Relaxed structures: RhIn2

In RhIn2, every Rh atom was replaced by Ru, Pd or Pt. Each began in the structure of RhIn2, and the atoms and the lattice relaxed within its symmetry.

RhIn2 (I4/mcm), relaxed in r2SCAN (our DFT code):
{"group": "I4/mcm", "cell": {"a": 6.413, "c": 5.904}, "sites": [["In", "8h", 0.1935, 0.3065, 0.5], ["Rh", "4a", 0, 0, 0.25]]}

RhIn2 (I4/mcm), relaxed in SCAN+rVV10 (VASP):
{"group": "I4/mcm", "cell": {"a": 6.39, "c": 5.86}, "sites": [["In", "8h", 0.2006, 0.2994, 0.5], ["Rh", "4a", 0, 0, 0.25]]}

RhIn2 (I4/mcm), relaxed in HSE06 (our DFT code):
{"group": "I4/mcm", "cell": {"a": 6.403, "c": 5.896}, "sites": [["In", "8h", 0.195, 0.305, 0.5], ["Rh", "4a", 0, 0, 0.25]]}

RhIn2 (I4/mcm), relaxed in BLYP (SIESTA):
{"group": "I4/mcm", "cell": {"a": 6.665, "c": 6.063}, "sites": [["In", "8h", 0.1826, 0.3174, 0.5], ["Rh", "4a", 0, 0, 0.25]]}

RuIn2 (P4/mmm), relaxed in r2SCAN (our DFT code):
{"group": "P4/mmm", "cell": {"a": 4.557, "c": 3.043}, "sites": [["In", "2f", 0, 0.5, 0], ["Ru", "1b", 0, 0, 0.5]]}

RuIn2 (P4/mmm), relaxed in PBEsol (our DFT code):
{"group": "P4/mmm", "cell": {"a": 4.533, "c": 3.025}, "sites": [["In", "2f", 0, 0.5, 0], ["Ru", "1b", 0, 0, 0.5]]}

RuIn2 (P4/mmm), relaxed in SCAN+rVV10 (VASP):
{"group": "P4/mmm", "cell": {"a": 4.537, "c": 3.022}, "sites": [["In", "2f", 0, 0.5, 0], ["Ru", "1b", 0, 0, 0.5]]}

RuIn2 (P4/mmm), relaxed in HSE06 (our DFT code):
{"group": "P4/mmm", "cell": {"a": 4.541, "c": 3.04}, "sites": [["In", "2f", 0, 0.5, 0], ["Ru", "1b", 0, 0, 0.5]]}

PdIn2 (I4/mcm), relaxed in SCAN+rVV10 (VASP):
{"group": "I4/mcm", "cell": {"a": 6.532, "c": 5.603}, "sites": [["In", "8h", 0.1628, 0.3372, 0.5], ["Pd", "4a", 0, 0, 0.25]]}

PdIn2 (I4/mcm), relaxed in HSE06 (our DFT code):
{"group": "I4/mcm", "cell": {"a": 6.552, "c": 5.774}, "sites": [["In", "8h", 0.1692, 0.3308, 0.5], ["Pd", "4a", 0, 0, 0.25]]}

PdIn2 (I4/mcm), relaxed in BLYP (SIESTA):
{"group": "I4/mcm", "cell": {"a": 6.828, "c": 6.035}, "sites": [["In", "8h", 0.1661, 0.3339, 0.5], ["Pd", "4a", 0, 0, 0.25]]}

PtIn2 (I4/mcm), relaxed in r2SCAN (our DFT code):
{"group": "I4/mcm", "cell": {"a": 6.642, "c": 5.562}, "sites": [["In", "8h", 0.1606, 0.3394, 0.5], ["Pt", "4a", 0, 0, 0.25]]}

PtIn2 (I4/mcm), relaxed in SCAN+rVV10 (VASP):
{"group": "I4/mcm", "cell": {"a": 6.571, "c": 5.492}, "sites": [["In", "8h", 0.1607, 0.3393, 0.5], ["Pt", "4a", 0, 0, 0.25]]}

PtIn2 (I4/mcm), relaxed in HSE06 (our DFT code):
{"group": "I4/mcm", "cell": {"a": 6.667, "c": 5.537}, "sites": [["In", "8h", 0.1629, 0.3371, 0.5], ["Pt", "4a", 0, 0, 0.25]]}

PtIn2 (I4/mcm), held on the lattice of RhIn2, relaxed in r2SCAN (our DFT code):
{"group": "I4/mcm", "cell": {"a": 6.42, "c": 5.916}, "sites": [["In", "8h", 0.1643, 0.3357, 0.5], ["Pt", "4a", 0, 0, 0.25]]}

PtIn2 (I4/mcm), held on the lattice of RhIn2, relaxed in SCAN+rVV10 (VASP):
{"group": "I4/mcm", "cell": {"a": 6.374, "c": 5.843}, "sites": [["In", "8h", 0.1638, 0.3362, 0.5], ["Pt", "4a", 0, 0, 0.25]]}

PtIn2 (I4/mcm), held on the lattice of RhIn2, relaxed in HSE06 (our DFT code):
{"group": "I4/mcm", "cell": {"a": 6.405, "c": 5.898}, "sites": [["In", "8h", 0.1654, 0.3346, 0.5], ["Pt", "4a", 0, 0, 0.25]]}
